Relaxed surfaces of CoRh2O4 (Fd-3m)

Miller indices refer to the conventional cell with roughly a = 8.5 Å. A slab's termination, or an adsorbate's site, needn't be the most stable one. Unless it was free, the lattice is the bulk crystal's, which may come from another functional.

A (100) slab with OH added as an adsorbate (8 Co, 1 H, 33 O and 16 Rh atoms, net moment 0.3 μB), relaxed in RPBE with the first 29 atoms held:
58
Lattice="8.6376 0 0 0 8.6376 0 0 0 22.9776" pbc="T T F"
Co 1.08 7.558 6.542
O 8.495 0.143 7.042
Rh 0.014 2.229 7.047
Rh 2.146 4.25 7.047
O 2.302 6.335 7.042
Rh 4.388 6.492 7.047
Rh 6.409 8.624 7.047
O 6.623 2.014 7.108
O 2.068 2.261 7.055
O 0.091 4.217 7.055
O 4.173 4.464 7.108
O 6.377 6.57 7.055
O 4.42 8.546 7.055
Co 3.239 1.079 7.981
Co 7.558 5.399 7.981
O 6.565 0.077 9.099
O 8.561 2.073 9.099
Rh 6.478 2.159 9.137
Rh 4.319 4.319 9.137
O 2.236 4.406 9.099
O 4.232 6.401 9.099
Rh 8.636 0.002 9.173
O 4.409 2.25 9.237
O 6.388 4.228 9.237
Rh 2.161 6.476 9.173
O 0.086 6.565 9.231
O 2.073 8.551 9.231
Co 1.08 3.239 10.239
Co 5.398 7.558 10.239
O 2.064 6.573 11.237
O 0.098 8.54 11.239
Rh 2.166 0.006 11.34
Rh 4.331 2.171 11.308
O 6.395 2.243 11.252
O 4.403 4.234 11.256
Rh 6.467 4.306 11.308
Rh 8.631 6.472 11.34
O 4.25 0.099 11.381
O 2.261 2.089 11.382
O 8.538 4.388 11.38
O 6.548 6.376 11.382
Co 7.58 1.057 12.497
Co 3.214 5.423 12.495
O 2.341 0.18 13.366
O 4.254 2.083 13.403
O 0.13 2.238 13.391
Rh 2.135 2.199 13.413
O 2.036 4.24 13.396
Rh 0.026 4.278 13.412
O 6.555 4.382 13.402
O 8.457 6.297 13.366
Rh 6.438 6.503 13.414
O 4.397 6.601 13.396
O 6.4 8.508 13.393
Rh 4.36 8.611 13.413
Co 5.372 3.265 14.422
O 5.297 3.34 16.223
H 4.686 3.944 16.672

A (100) slab (8 Co, 32 O and 16 Rh atoms, net moment 0.9 μB), relaxed in RPBE with the first 29 atoms held:
56
Lattice="8.6376 0 0 0 8.6376 0 0 0 22.9776" pbc="T T F"
Co 1.08 7.558 6.542
O 8.495 0.143 7.042
Rh 0.014 2.229 7.047
Rh 2.146 4.25 7.047
O 2.302 6.335 7.042
Rh 4.388 6.492 7.047
Rh 6.409 8.624 7.047
O 6.623 2.014 7.108
O 2.068 2.261 7.055
O 0.091 4.217 7.055
O 4.173 4.464 7.108
O 6.377 6.57 7.055
O 4.42 8.546 7.055
Co 3.239 1.079 7.981
Co 7.558 5.399 7.981
O 6.565 0.077 9.099
O 8.561 2.073 9.099
Rh 6.478 2.159 9.137
Rh 4.319 4.319 9.137
O 2.236 4.406 9.099
O 4.232 6.401 9.099
Rh 8.636 0.002 9.173
O 4.409 2.25 9.237
O 6.388 4.228 9.237
Rh 2.161 6.476 9.173
O 0.086 6.565 9.231
O 2.073 8.551 9.231
Co 1.08 3.239 10.239
Co 5.398 7.558 10.239
O 6.39 2.245 11.247
O 4.402 4.231 11.245
O 2.071 6.566 11.24
O 0.091 8.545 11.241
Rh 4.314 2.155 11.299
Rh 6.475 4.318 11.307
Rh 0.001 6.475 11.34
Rh 2.158 8.636 11.34
O 4.241 0.087 11.38
O 2.246 2.081 11.379
O 8.548 4.393 11.38
O 6.554 6.39 11.381
Co 7.561 1.08 12.494
Co 3.246 5.4 12.511
O 2.305 0.147 13.37
O 4.191 2.018 13.417
Rh 2.093 2.174 13.426
O 0.106 2.252 13.42
O 2.06 4.227 13.42
Rh 0.067 4.305 13.43
O 6.625 4.482 13.444
O 8.498 6.334 13.37
O 4.417 6.588 13.423
Rh 6.472 6.555 13.43
O 6.386 8.545 13.42
Rh 4.333 8.577 13.427
Co 5.327 3.335 13.926
